Relaxed crystal structures

Rb2ZrSe3 (C2/c), relaxed in HSEsol:
{"group": "C2/c", "cell": {"a": 12.711, "b": 9.019, "c": 7.09, "beta": 93.07}, "sites": [["Rb", "8f", 0.1581, 0.1643, 0.2238], ["Zr", "4e", 0, 0.5853, 0.25], ["Se", "4e", 0, 0.8571, 0.25], ["Se", "8f", 0.1412, 0.4874, 0.5024]]}

Rb2Pd3Se4 (Fmmm), relaxed in HSEsol:
{"group": "Fmmm", "cell": {"a": 6.412, "b": 10.907, "c": 13.699}, "sites": [["Rb", "8i", 0, 0, 0.3481], ["Pd", "4a", 0, 0, 0], ["Pd", "8e", 0.25, 0.25, 0], ["Se", "16m", 0, 0.1678, 0.1174]]}

Rb2Pt3Se4 (Fmmm), relaxed in HSEsol:
{"group": "Fmmm", "cell": {"a": 6.54, "b": 11.221, "c": 13.288}, "sites": [["Rb", "8i", 0, 0, 0.3553], ["Pt", "4a", 0, 0, 0], ["Pt", "8e", 0.25, 0.25, 0], ["Se", "16m", 0, 0.1671, 0.1179]]}

RbTaSe3 (P63mc), relaxed in HSEsol:
{"group": "P6_3mc", "cell": {"a": 7.379, "c": 6.092}, "sites": [["Rb", "2b", "1/3", "2/3", 0.75], ["Ta", "2a", 0, 0, 0.0513], ["Se", "6c", 0.1626, 0.8374, 0.2588]]}

RbTaSe3 (Cmc21), relaxed in HSEsol:
{"group": "Cmc2_1", "cell": {"a": 7.363, "b": 12.697, "c": 6.102}, "sites": [["Rb", "4a", 0, 0.3346, 0.75], ["Ta", "4a", 0, 0.0265, 0.0284], ["Se", "4a", 0, 0.1718, 0.2692], ["Se", "8b", 0.2387, 0.9243, 0.238]]}

RbInSe2 (I4/mcm), relaxed in HSEsol:
{"group": "I4/mcm", "cell": {"a": 8.262, "c": 6.947}, "sites": [["Rb", "4a", 0, 0, 0.25], ["In", "4b", 0, 0.5, 0.25], ["Se", "8h", 0.1656, 0.6656, 0]]}

Rb2Pt3Se4 (R-3m), relaxed in HSEsol:
{"group": "R-3m", "cell": {"a": 6.496, "c": 21.333}, "sites": [["Rb", "6c", 0, 0, 0.0913], ["Pt", "9e", 0.5, 0, 0], ["Se", "6c", 0, 0, 0.26], ["Se", "6c", 0, 0, 0.4071]]}

Rb2Pt3Se4 (C2/m), relaxed in HSEsol:
{"group": "C2/m", "cell": {"a": 13.222, "b": 6.89, "c": 5.905, "beta": 100.69}, "sites": [["Rb", "4i", 0.195, 0.5, 0.74], ["Pt", "2a", 0, 0, 0], ["Pt", "2b", 0, 0.5, 0], ["Pt", "2c", 0, 0, 0.5], ["Se", "8j", 0.0781, 0.2436, 0.2691]]}

Rb2Pt3Se4 (P6/mmm), relaxed in HSEsol:
{"group": "P6/mmm", "cell": {"a": 6.467, "c": 13.121}, "sites": [["Rb", "2e", 0, 0, 0.1454], ["Pt", "3f", 0.5, 0, 0], ["Se", "4h", "1/3", "2/3", 0.1204]]}
